Relaxed structures from a DFT study of these cases:
- the reaction Al* + F* + Hhfac(g) → Al(hfac)* + HF(g) at a top Al atom (originally bonded to 3 F and 3 O) on fluorinated α-Al2O3(0001), with 10.2 F per nm²
- the reaction Al(hfac)* + 2 F* → Al vacancy + AlF2(hfac)(g) at a top Al atom (originally bonded to 3 F and 3 O) on fluorinated α-Al2O3(0001), with 10.2 F per nm²
- the reaction Al* + 3 F* → Al vacancy + AlF3(g) at a top Al atom (originally bonded to 3 F and 3 O) on fluorinated α-Al2O3(0001), with 10.2 F per nm²
- the reaction Al* + 3 F* + Hhfac(g) → Al vacancy + AlF2(hfac)(g) + HF(g) at a top Al atom (originally bonded to 3 F and 3 O) on fluorinated α-Al2O3(0001), with 10.2 F per nm²
- a top Al atom (originally bonded to 3 F and 3 O) carrying 1 hfac (the surface has 1 F fewer) on fluorinated α-Al2O3(0001), with 10.2 F per nm²

They can include metastable forms and reference structures, such as a clean host or a free molecule. Learned potentials proposed many of the starting structures, and made any amorphous part.

A slab (Al56C5F33HO72), relaxed in r2SCAN+rVV10 with the first 42 atoms held:
167
Lattice="12.5758 0 0 -6.2879 10.891 0 0 0 30" pbc="T T F"
F 8.126 1.446 6.001
F 3.639 3.002 6.001
F -0.848 4.56 6
F 7.23 6.113 6.001
F 2.74 7.672 6
F -1.755 9.225 6
F 6.331 10.783 6
Al 0.031 0.167 7.603
Al 8.114 1.724 7.604
Al 3.624 3.28 7.603
Al -0.867 4.836 7.604
Al 7.217 6.391 7.604
Al 2.726 7.947 7.604
Al -1.766 9.503 7.603
F 8.436 0.029 8.319
F 3.944 1.584 8.319
F -0.547 3.14 8.318
F 7.538 4.697 8.318
F 3.046 6.253 8.318
F -1.445 7.808 8.318
F 6.639 9.364 8.318
O 11.106 0.622 8.385
O 1.325 1.072 8.357
O 6.614 2.178 8.385
O 9.409 2.628 8.357
O 2.123 3.734 8.385
O 4.918 4.184 8.357
O -2.368 5.29 8.385
O 0.427 5.74 8.357
O 5.716 6.846 8.385
O -4.065 7.295 8.357
O 1.225 8.402 8.385
O 4.02 8.852 8.357
O -3.267 9.957 8.384
O -0.472 10.407 8.357
Al 5.508 1.033 9.221
Al 1.017 2.589 9.221
Al 9.102 4.145 9.221
Al 4.61 5.701 9.221
Al 0.118 7.257 9.221
Al -4.372 8.813 9.221
Al 3.712 10.369 9.221
Al 2.672 0.477 9.54
Al 10.751 2.032 9.537
Al 6.25 3.584 9.545
Al -2.726 6.694 9.538
Al 5.358 8.246 9.538
Al 0.867 9.805 9.538
Al 1.764 5.132 9.552
O 4.301 0.104 10.468
O 6.817 0.518 10.489
O 9.617 0.905 10.474
O -0.205 1.67 10.468
O 2.324 2.083 10.49
O 5.126 2.452 10.474
O 7.878 3.228 10.455
O 10.413 3.642 10.488
O 0.621 4.009 10.486
O 3.385 4.779 10.465
O 5.914 5.199 10.471
O 8.715 5.573 10.471
O -1.108 6.336 10.47
O 1.419 6.75 10.485
O 4.219 7.127 10.466
O 6.987 7.894 10.459
O -3.062 8.306 10.481
O -0.267 8.682 10.474
O 2.497 9.441 10.465
O 5.019 9.866 10.489
O -4.75 10.241 10.467
Al 0.032 0.017 11.28
Al 8.082 1.576 11.288
Al 3.611 3.124 11.326
Al -0.894 4.689 11.319
Al 7.184 6.232 11.295
Al 2.71 7.774 11.293
Al -1.779 9.344 11.285
Al 5.389 1.044 11.844
Al 0.901 2.608 11.839
Al 8.94 4.186 11.813
Al 4.466 5.689 11.826
Al -0.009 7.237 11.822
Al -4.487 8.798 11.809
Al 3.592 10.353 11.794
O 8.389 0.143 12.641
O 11.193 0.507 12.629
O 3.876 1.671 12.642
O 9.172 2.533 12.6
O 4.7 4.056 12.622
O 7.429 4.808 12.636
O 0.199 5.594 12.637
O 5.768 6.741 12.61
O 8.306 7.156 12.628
O 1.282 8.294 12.62
O 3.803 8.712 12.649
O 6.579 9.476 12.625
O -3.187 9.844 12.609
O 1.079 0.96 12.66
O 6.7 2.041 12.653
O -0.633 3.208 12.705
O 2.192 3.604 12.656
O -2.304 5.131 12.675
O 2.955 6.356 12.66
O -1.513 7.907 12.661
O -0.672 10.277 12.698
Al 10.712 2.092 13.398
Al 2.712 0.549 13.523
Al 5.452 8.324 13.545
Al 0.963 9.893 13.515
Al 6.284 3.667 13.647
Al -2.667 6.77 13.618
Al 1.808 5.19 13.66
Al 8.049 1.617 13.909
Al 3.543 3.109 13.945
Al 7.104 6.236 13.881
Al 2.595 7.764 13.881
Al -1.875 9.31 13.876
Al 6.225 10.855 13.888
Al -0.951 4.653 13.952
F 7.016 0.395 14.709
O 9.677 1.107 14.733
F 5.105 2.733 14.716
F 8.694 5.687 14.676
O 6.795 7.773 14.721
O -3.008 8.233 14.745
O 5.091 9.716 14.705
F -2.229 10.799 14.712
O 2.506 1.923 14.752
O 7.694 3.128 14.757
F 0.586 4.267 14.761
O 3.199 4.653 14.778
O 6 5.146 14.755
O -1.316 6.194 14.784
O 1.483 6.685 14.751
F 4.16 7.246 14.796
F -0.33 8.829 14.821
O 2.264 9.309 14.759
O 10.526 3.477 14.92
O -4.806 10.51 14.858
O -0.36 1.407 15.107
Al 3.579 10.282 15.297
Al 4.489 5.552 15.513
Al -0.023 7.11 15.514
Al -4.535 8.778 15.454
Al 8.856 4.007 15.725
Al 1.33 1.226 15.764
Al 10.738 1.991 16.069
F 9.255 2.597 16.836
O 10.38 0.219 16.89
F 8.675 5.027 17.013
F 4.442 5.85 17.126
F -0.009 7.372 17.131
F 3.668 8.673 17.143
F -4.657 8.968 17.09
F 1.493 1.252 17.405
O -0.894 2.483 17.576
C 4.605 10.636 17.998
C 4.253 9.173 18.271
C -0.558 1.814 18.577
F 5.316 8.453 18.553
C 11.659 0.469 18.854
F 0.927 3.578 19.106
F 3.37 9.075 19.259
C 0.257 2.574 19.639
H 5.767 10.884 19.739
F 1.097 1.759 20.274
F -0.62 3.06 20.537

A slab (Al56C5F33HO72), relaxed in r2SCAN+rVV10 with the first 42 atoms held:
167
Lattice="12.5758 0 0 -6.2879 10.891 0 0 0 30" pbc="T T F"
F 8.126 1.446 6.001
F 3.639 3.002 6.001
F -0.848 4.56 6
F 7.23 6.113 6.001
F 2.74 7.672 6
F -1.755 9.225 6
F 6.331 10.783 6
Al 0.031 0.167 7.603
Al 8.114 1.724 7.604
Al 3.624 3.28 7.603
Al -0.867 4.836 7.604
Al 7.217 6.391 7.604
Al 2.726 7.947 7.604
Al -1.766 9.503 7.603
F 8.436 0.029 8.319
F 3.944 1.584 8.319
F -0.547 3.14 8.318
F 7.538 4.697 8.318
F 3.046 6.253 8.318
F -1.445 7.808 8.318
F 6.639 9.364 8.318
O 11.106 0.622 8.385
O 1.325 1.072 8.357
O 6.614 2.178 8.385
O 9.409 2.628 8.357
O 2.123 3.734 8.385
O 4.918 4.184 8.357
O -2.368 5.29 8.385
O 0.427 5.74 8.357
O 5.716 6.846 8.385
O -4.065 7.295 8.357
O 1.225 8.402 8.385
O 4.02 8.852 8.357
O -3.267 9.957 8.384
O -0.472 10.407 8.357
Al 5.508 1.033 9.221
Al 1.017 2.589 9.221
Al 9.102 4.145 9.221
Al 4.61 5.701 9.221
Al 0.118 7.257 9.221
Al -4.372 8.813 9.221
Al 3.712 10.369 9.221
Al 2.671 0.476 9.543
Al 10.751 2.032 9.535
Al 6.247 3.582 9.546
Al -2.726 6.693 9.538
Al 5.358 8.246 9.538
Al 0.868 9.806 9.539
Al 1.766 5.133 9.552
O 4.3 0.104 10.473
O 6.816 0.518 10.488
O 9.615 0.904 10.469
O -0.203 1.67 10.463
O 2.325 2.083 10.493
O 5.122 2.451 10.479
O 7.874 3.23 10.452
O 10.413 3.645 10.483
O 0.625 4.011 10.481
O 3.383 4.779 10.468
O 5.913 5.197 10.472
O 8.713 5.573 10.471
O -1.107 6.337 10.467
O 1.42 6.754 10.49
O 4.219 7.125 10.467
O 6.988 7.891 10.461
O -3.062 8.304 10.484
O -0.264 8.684 10.477
O 2.497 9.44 10.467
O 5.02 9.863 10.485
O -4.749 10.239 10.466
Al 0.03 0.015 11.279
Al 8.082 1.576 11.281
Al 3.608 3.124 11.337
Al -0.89 4.687 11.306
Al 7.182 6.23 11.294
Al 2.714 7.776 11.301
Al -1.779 9.345 11.286
Al 0.903 2.603 11.837
Al 8.937 4.185 11.807
Al 4.461 5.689 11.828
Al 0 7.243 11.82
Al -4.486 8.797 11.811
Al 3.591 10.353 11.793
Al 5.381 1.044 11.852
O 8.385 0.143 12.634
O 11.195 0.504 12.611
O 9.17 2.534 12.583
O 4.695 4.056 12.625
O 7.43 4.807 12.643
O 0.199 5.6 12.634
O 5.765 6.739 12.612
O 8.308 7.146 12.635
O 1.285 8.301 12.638
O 3.802 8.711 12.649
O 6.579 9.471 12.62
O -3.186 9.841 12.613
O 1.081 0.956 12.659
O 3.866 1.667 12.661
O 6.694 2.044 12.654
O -0.632 3.215 12.681
O 2.189 3.602 12.664
O -2.312 5.14 12.669
O 2.955 6.361 12.669
O -1.504 7.908 12.658
O -0.669 10.277 12.707
Al 10.72 2.09 13.392
Al 2.699 0.542 13.55
Al 5.451 8.328 13.547
Al 0.973 9.9 13.527
Al 6.267 3.666 13.644
Al -2.659 6.775 13.597
Al 1.811 5.196 13.662
Al 8.048 1.621 13.894
Al -0.943 4.652 13.923
Al 7.091 6.232 13.879
Al 2.605 7.779 13.901
Al -1.872 9.311 13.875
Al 6.224 10.851 13.882
Al 3.521 3.095 13.968
F 7.017 0.401 14.707
O 9.668 1.133 14.69
F 5.095 2.733 14.724
F 8.667 5.649 14.746
O 6.796 7.769 14.718
O -3.002 8.217 14.726
O 5.085 9.714 14.694
F -2.235 10.79 14.724
O 2.482 1.913 14.788
O 7.684 3.133 14.755
O 10.521 3.466 14.845
F 0.58 4.276 14.754
O 3.192 4.652 14.781
O 5.993 5.144 14.762
O -1.328 6.179 14.781
O 1.482 6.693 14.757
F 4.156 7.245 14.819
F -0.33 8.823 14.84
O 2.296 9.329 14.79
O -4.815 10.497 14.861
O -0.381 1.407 15.053
Al 3.607 10.348 15.302
Al -4.527 8.773 15.445
Al 4.48 5.547 15.523
Al -0.033 7.103 15.502
Al 8.934 3.967 15.623
Al 1.281 1.218 15.797
Al 10.763 1.972 16.082
F 10.415 0.258 16.808
F 9.226 2.569 16.788
O 9.112 5.008 17.069
F 4.462 5.811 17.14
F -0.078 7.271 17.134
F -4.508 8.798 17.088
O -0.818 2.918 17.249
F 1.304 1.043 17.42
F 1.656 3.851 17.513
C -0.637 3.908 18.019
C -2.794 5.272 18.103
C -1.507 4.886 18.48
C 0.814 3.969 18.553
F 7.822 6.441 18.739
F -2.846 7.437 19.04
C -3.485 6.266 19.066
F 1.085 5.118 19.17
H -1.098 5.495 19.276
F 1.034 2.971 19.405
F 9.148 5.788 20.321

A slab (Al56C5F33HO72), relaxed in r2SCAN+rVV10 with the first 42 atoms held:
167
Lattice="12.5758 0 0 -6.2879 10.891 0 0 0 30" pbc="T T F"
F 8.126 1.446 6.001
F 3.639 3.002 6.001
F -0.848 4.56 6
F 7.23 6.113 6.001
F 2.74 7.672 6
F -1.755 9.225 6
F 6.331 10.783 6
Al 0.031 0.167 7.603
Al 8.114 1.724 7.604
Al 3.624 3.28 7.603
Al -0.867 4.836 7.604
Al 7.217 6.391 7.604
Al 2.726 7.947 7.604
Al -1.766 9.503 7.603
F 8.436 0.029 8.319
F 3.944 1.584 8.319
F -0.547 3.14 8.318
F 7.538 4.697 8.318
F 3.046 6.253 8.318
F -1.445 7.808 8.318
F 6.639 9.364 8.318
O 11.106 0.622 8.385
O 1.325 1.072 8.357
O 6.614 2.178 8.385
O 9.409 2.628 8.357
O 2.123 3.734 8.385
O 4.918 4.184 8.357
O -2.368 5.29 8.385
O 0.427 5.74 8.357
O 5.716 6.846 8.385
O -4.065 7.295 8.357
O 1.225 8.402 8.385
O 4.02 8.852 8.357
O -3.267 9.957 8.384
O -0.472 10.407 8.357
Al 5.508 1.033 9.221
Al 1.017 2.589 9.221
Al 9.102 4.145 9.221
Al 4.61 5.701 9.221
Al 0.118 7.257 9.221
Al -4.372 8.813 9.221
Al 3.712 10.369 9.221
Al 2.671 0.477 9.542
Al 10.751 2.032 9.535
Al 6.247 3.582 9.546
Al -2.726 6.693 9.537
Al 5.358 8.246 9.539
Al 0.868 9.806 9.539
Al 1.766 5.133 9.551
O 4.3 0.104 10.473
O 6.816 0.519 10.488
O 9.615 0.904 10.469
O -0.203 1.67 10.463
O 2.325 2.083 10.493
O 5.122 2.451 10.479
O 7.875 3.23 10.452
O 10.413 3.645 10.483
O 0.626 4.011 10.481
O 3.383 4.779 10.468
O 5.913 5.197 10.472
O 8.713 5.573 10.471
O -1.107 6.337 10.468
O 1.42 6.754 10.49
O 4.219 7.125 10.467
O 6.988 7.891 10.461
O -3.062 8.304 10.484
O -0.264 8.684 10.476
O 2.497 9.44 10.467
O 5.02 9.863 10.485
O -4.749 10.239 10.466
Al 0.03 0.015 11.278
Al 8.082 1.576 11.281
Al 3.608 3.124 11.337
Al -0.889 4.687 11.306
Al 7.182 6.23 11.294
Al 2.714 7.776 11.301
Al -1.779 9.345 11.286
Al 0.903 2.603 11.837
Al 8.938 4.185 11.807
Al 4.461 5.689 11.828
Al 0 7.243 11.819
Al -4.486 8.797 11.811
Al 3.591 10.353 11.793
Al 5.381 1.044 11.851
O 8.385 0.143 12.634
O 11.195 0.503 12.611
O 9.17 2.534 12.584
O 4.695 4.057 12.625
O 7.43 4.807 12.644
O 0.198 5.6 12.635
O 5.765 6.739 12.612
O 8.308 7.146 12.636
O 1.285 8.301 12.638
O 3.802 8.711 12.649
O 6.579 9.471 12.62
O -3.187 9.842 12.612
O 1.081 0.956 12.659
O 3.866 1.667 12.661
O 6.693 2.044 12.654
O -0.632 3.215 12.681
O 2.188 3.602 12.664
O -2.313 5.14 12.67
O 2.956 6.361 12.669
O -1.504 7.908 12.658
O -0.67 10.278 12.707
Al 10.72 2.09 13.393
Al 2.698 0.542 13.55
Al 5.451 8.327 13.547
Al 0.973 9.9 13.526
Al 6.267 3.666 13.644
Al -2.658 6.775 13.597
Al 1.811 5.196 13.662
Al 8.048 1.621 13.894
Al -0.943 4.652 13.923
Al 7.091 6.232 13.879
Al 2.605 7.779 13.9
Al -1.872 9.311 13.874
Al 6.224 10.851 13.882
Al 3.52 3.095 13.968
F 7.016 0.401 14.707
O 9.667 1.133 14.69
F 5.095 2.733 14.724
F 8.667 5.648 14.747
O 6.796 7.769 14.718
O -3.002 8.217 14.726
O 5.085 9.714 14.693
F -2.235 10.79 14.724
O 2.481 1.913 14.788
O 7.683 3.132 14.755
O 10.521 3.466 14.846
F 0.579 4.276 14.755
O 3.192 4.652 14.782
O 5.993 5.144 14.762
O -1.328 6.179 14.782
O 1.482 6.693 14.757
F 4.156 7.244 14.82
F -0.33 8.824 14.838
O 2.295 9.328 14.79
O -4.815 10.497 14.86
O -0.382 1.406 15.052
Al 3.607 10.347 15.302
Al -4.527 8.773 15.444
Al 4.48 5.546 15.523
Al -0.032 7.105 15.5
Al 8.934 3.967 15.623
Al 1.28 1.217 15.797
Al 10.762 1.97 16.082
F 10.414 0.257 16.808
F 9.227 2.569 16.788
O 9.112 5.007 17.071
F 4.461 5.809 17.14
F -0.076 7.28 17.133
F -4.506 8.798 17.088
O -0.818 2.912 17.251
F 1.301 1.034 17.419
F 1.663 3.833 17.506
C -0.629 3.91 18.01
C -2.783 5.281 18.094
C 0.821 3.963 18.545
C -1.491 4.9 18.461
F 7.84 6.455 18.742
F -2.825 7.45 19.023
C -3.465 6.281 19.058
F 1.102 5.112 19.157
H -1.072 5.519 19.244
F 1.031 2.966 19.401
F 9.178 5.807 20.315

A slab (Al56C5F33HO72), relaxed in r2SCAN+rVV10 with the first 42 atoms held:
167
Lattice="12.5758 0 0 -6.2879 10.891 0 0 0 30" pbc="T T F"
F 8.126 1.446 6.001
F 3.639 3.002 6.001
F -0.848 4.56 6
F 7.23 6.113 6.001
F 2.74 7.672 6
F -1.755 9.225 6
F 6.331 10.783 6
Al 0.031 0.167 7.603
Al 8.114 1.724 7.604
Al 3.624 3.28 7.603
Al -0.867 4.836 7.604
Al 7.217 6.391 7.604
Al 2.726 7.947 7.604
Al -1.766 9.503 7.603
F 8.436 0.029 8.319
F 3.944 1.584 8.319
F -0.547 3.14 8.318
F 7.538 4.697 8.318
F 3.046 6.253 8.318
F -1.445 7.808 8.318
F 6.639 9.364 8.318
O 11.106 0.622 8.385
O 1.325 1.072 8.357
O 6.614 2.178 8.385
O 9.409 2.628 8.357
O 2.123 3.734 8.385
O 4.918 4.184 8.357
O -2.368 5.29 8.385
O 0.427 5.74 8.357
O 5.716 6.846 8.385
O -4.065 7.295 8.357
O 1.225 8.402 8.385
O 4.02 8.852 8.357
O -3.267 9.957 8.384
O -0.472 10.407 8.357
Al 5.508 1.033 9.221
Al 1.017 2.589 9.221
Al 9.102 4.145 9.221
Al 4.61 5.701 9.221
Al 0.118 7.257 9.221
Al -4.372 8.813 9.221
Al 3.712 10.369 9.221
Al 2.672 0.477 9.541
Al 10.751 2.032 9.536
Al 6.248 3.583 9.545
Al -2.725 6.694 9.537
Al 5.358 8.246 9.538
Al 0.868 9.805 9.539
Al 1.764 5.132 9.553
O 4.302 0.104 10.471
O 6.817 0.518 10.488
O 9.615 0.905 10.471
O -0.205 1.67 10.468
O 2.324 2.083 10.492
O 5.124 2.451 10.477
O 7.876 3.229 10.453
O 10.413 3.644 10.487
O 0.622 4.01 10.486
O 3.383 4.778 10.467
O 5.913 5.198 10.47
O 8.715 5.572 10.47
O -1.108 6.336 10.47
O 1.419 6.752 10.489
O 4.218 7.125 10.466
O 6.987 7.893 10.457
O -3.061 8.305 10.481
O -0.264 8.683 10.475
O 2.497 9.44 10.466
O 5.019 9.864 10.486
O -4.749 10.241 10.465
Al 0.032 0.015 11.279
Al 8.082 1.575 11.282
Al 3.609 3.123 11.334
Al -0.892 4.689 11.316
Al 7.184 6.232 11.289
Al 2.712 7.775 11.3
Al -1.777 9.344 11.285
Al 5.383 1.043 11.848
Al 0.901 2.604 11.841
Al 8.938 4.186 11.807
Al 4.461 5.689 11.827
Al -0.002 7.239 11.822
Al -4.483 8.799 11.808
Al 3.591 10.351 11.793
O 8.388 0.142 12.642
O 11.194 0.503 12.618
O 9.17 2.534 12.59
O 4.697 4.057 12.623
O 7.428 4.809 12.636
O 0.196 5.594 12.637
O 5.764 6.742 12.607
O 8.307 7.152 12.624
O 1.286 8.298 12.633
O 3.802 8.71 12.648
O 6.582 9.474 12.617
O -3.184 9.844 12.609
O 1.081 0.956 12.66
O 3.871 1.669 12.654
O 6.696 2.043 12.652
O -0.637 3.21 12.704
O 2.189 3.602 12.663
O -2.312 5.131 12.68
O 2.955 6.358 12.667
O -1.506 7.909 12.656
O -0.667 10.279 12.703
Al 10.713 2.085 13.389
Al 2.706 0.544 13.542
Al 5.453 8.329 13.541
Al 0.969 9.894 13.529
Al 6.272 3.669 13.64
Al -2.659 6.779 13.601
Al 1.808 5.192 13.665
Al 8.046 1.621 13.896
Al -0.951 4.648 13.95
Al 7.09 6.242 13.868
Al 2.602 7.769 13.898
Al -1.871 9.312 13.875
Al 6.233 10.85 13.884
Al 3.528 3.098 13.962
F 7.021 0.401 14.713
O 9.669 1.131 14.71
F 5.103 2.735 14.721
O 7.694 3.134 14.746
F 8.678 5.687 14.696
O 6.798 7.774 14.713
O -3.003 8.225 14.726
O 5.089 9.714 14.685
F -2.228 10.796 14.718
O 2.49 1.914 14.774
F 0.581 4.269 14.763
O 3.197 4.652 14.78
O 6.001 5.146 14.755
O -1.323 6.187 14.78
O 1.479 6.687 14.755
F 4.157 7.244 14.817
F -0.325 8.827 14.826
O 2.289 9.317 14.785
O 10.507 3.465 14.92
O -4.807 10.497 14.864
O -0.363 1.399 15.071
Al 3.604 10.322 15.293
Al 4.489 5.545 15.521
Al -0.03 7.103 15.516
Al -4.525 8.768 15.456
Al 8.88 4.052 15.625
Al 1.312 1.211 15.799
Al 10.766 1.933 16.064
F 10.406 0.184 16.808
O 9.199 2.481 16.943
F 8.886 4.959 17.023
F 4.464 5.805 17.138
F -0.04 7.335 17.136
F -4.549 8.863 17.097
F 1.416 1.165 17.43
O -0.821 2.646 17.421
F 6.804 3.222 17.741
C 9.062 2.699 18.215
C -1.162 2.867 18.614
C 7.608 2.758 18.693
F 0.957 3.853 18.923
F 7.227 1.504 18.99
C 10.101 2.825 19.102
C -0.006 3.214 19.567
F 7.483 3.507 19.783
F 0.475 2.078 20.079
H 9.902 3.023 20.143
F -0.44 3.978 20.576
